Relaxed surfaces of CuGaI4 (I-4)

Miller indices refer to the conventional cell with roughly a = 6.1 Å, c = 11.5 Å. A slab's termination, or an adsorbate's site, needn't be the most stable one. Unless it was free, the lattice is the bulk crystal's, which may come from another functional.

A (100) slab (5 Cu, 5 Ga and 20 I atoms), relaxed in r2SCAN+rVV10:
30
Lattice="5.9607 0 0 0 11.4095 0 0 0 29.2919" pbc="T T F"
I 4.445 4.342 6.918
I 1.579 1.333 6.998
Ga 3.057 2.933 8.439
Cu 0.381 0.445 9.021
I 1.462 4.283 9.961
I 4.517 7.05 10.034
I 1.541 9.86 10.009
I 4.337 1.397 10.113
Cu 2.966 5.638 11.561
Ga 5.955 8.505 11.584
I 4.455 9.995 13.049
I 1.517 1.373 13.109
I 1.47 7.071 13.122
I 4.495 4.283 13.155
Ga 2.98 2.834 14.646
Cu 0 11.362 14.646
I 1.465 4.283 16.136
I 4.444 1.373 16.183
I 4.491 7.071 16.169
I 1.506 9.995 16.243
Cu 2.995 5.638 17.731
Ga 0.006 8.505 17.708
I 1.623 1.397 19.179
I 4.498 4.283 19.33
I 1.444 7.05 19.258
I 4.419 9.86 19.283
Cu 5.58 0.445 20.271
Ga 2.904 2.933 20.853
I 4.382 1.333 22.294
I 1.516 4.342 22.374

A (112) slab (5 Cu, 5 Ga and 20 I atoms), relaxed in r2SCAN+rVV10 with the first 12 atoms held:
30
Lattice="7.0929 0 0 0 8.4297 0 0 0 31.3122" pbc="T T F"
Cu 2.084 0 13.085
Ga 5.63 2.107 13.085
I 3.216 2.182 13.925
I 6.835 4.218 13.882
I 3.219 6.247 13.92
I 6.746 8.427 14.002
Cu 6.672 4.215 16.475
Ga 3.125 6.322 16.475
I 4.33 0.003 17.272
I 0.715 2.032 17.31
I 0.711 6.397 17.315
I 4.241 4.212 17.392
I 1.557 6.402 6.959
Ga 1.178 6.372 9.423
I 5.747 6.577 10.062
Cu 4.616 4.395 10.347
I 2.278 0.026 10.506
I 5.749 2.154 10.503
I 2.126 4.217 10.512
Cu 4.151 0.005 19.851
Ga 0.608 2.09 19.886
I 5.286 2.166 20.719
I 1.887 4.203 20.673
I 5.261 6.307 20.823
I 1.77 0.023 20.865
Cu 1.268 4.836 22.992
Ga 5.157 6.458 23.402
I 6.246 4.232 24.218
I 2.725 6.397 24.304
I 6.258 0.06 24.367

A (001) slab (6 Cu, 6 Ga and 24 I atoms), relaxed in r2SCAN+rVV10 with the first 14 atoms held:
36
Lattice="8.4297 0 0 0 8.4297 0 0 0 31.3942" pbc="T T F"
Cu 4.215 0 12.845
Cu 0 4.215 12.845
I 0.003 2.032 14.254
I 4.212 2.182 14.254
I 4.218 6.247 14.254
I 8.427 6.397 14.254
Ga 6.322 2.107 15.697
Ga 2.107 6.322 15.697
I 2.182 0.003 17.14
I 2.032 4.212 17.14
I 6.397 4.218 17.14
I 6.247 8.427 17.14
Cu 0 0 18.549
Cu 4.215 4.215 18.549
I 4.334 2.132 8.354
I 0.152 2.196 8.374
I 8.277 6.233 8.374
I 4.095 6.298 8.354
Cu 0 0 9.616
Ga 2.313 2.308 9.802
Ga 6.117 6.122 9.802
I 2.081 0.169 11.344
I 6.348 8.261 11.344
I 6.268 4.118 11.417
I 2.162 4.312 11.417
I 0.17 2.134 20.049
I 4.313 2.053 19.978
I 8.26 6.296 20.049
I 4.116 6.377 19.978
Ga 2.309 1.903 21.592
Ga 6.121 6.527 21.592
Cu 0 4.215 21.778
I 6.297 0.119 23.039
I 2.196 4.063 23.02
I 6.233 4.367 23.02
I 2.133 8.311 23.039

A (100) slab (7 Cu, 7 Ga and 28 I atoms), relaxed in r2SCAN+rVV10 with the first 14 atoms held:
42
Lattice="5.9607 0 0 0 11.4095 0 0 0 35.2526" pbc="T T F"
Cu 0 0 14.646
Ga 2.98 2.852 14.646
I 1.435 4.295 16.085
I 4.521 7.114 16.081
I 4.42 1.41 16.191
I 1.545 10 16.187
Cu 2.98 5.705 17.626
Ga 0 8.557 17.626
I 1.541 1.41 19.061
I 4.415 10 19.066
I 4.526 4.295 19.167
I 1.439 7.114 19.172
Cu 0 0 20.607
Ga 2.98 2.852 20.607
I 4.449 4.362 6.898
I 1.583 1.353 6.977
Ga 3.06 2.952 8.418
Cu 0.384 0.469 9.002
I 1.465 4.304 9.939
I 4.524 7.075 10.018
I 1.545 9.886 9.991
I 4.34 1.418 10.093
Cu 2.969 5.658 11.536
Ga 5.957 8.537 11.569
I 4.463 10.035 13.034
I 1.518 1.399 13.097
I 4.488 4.295 13.134
I 1.477 7.095 13.097
I 1.472 4.295 22.118
I 4.442 1.399 22.156
I 4.483 7.095 22.156
I 1.497 10.035 22.219
Cu 2.991 5.658 23.716
Ga 0.004 8.537 23.684
I 1.621 1.418 25.159
I 1.437 7.075 25.234
I 4.496 4.304 25.314
I 4.415 9.886 25.261
Cu 5.576 0.469 26.25
Ga 2.9 2.952 26.834
I 4.377 1.353 28.275
I 1.512 4.362 28.354
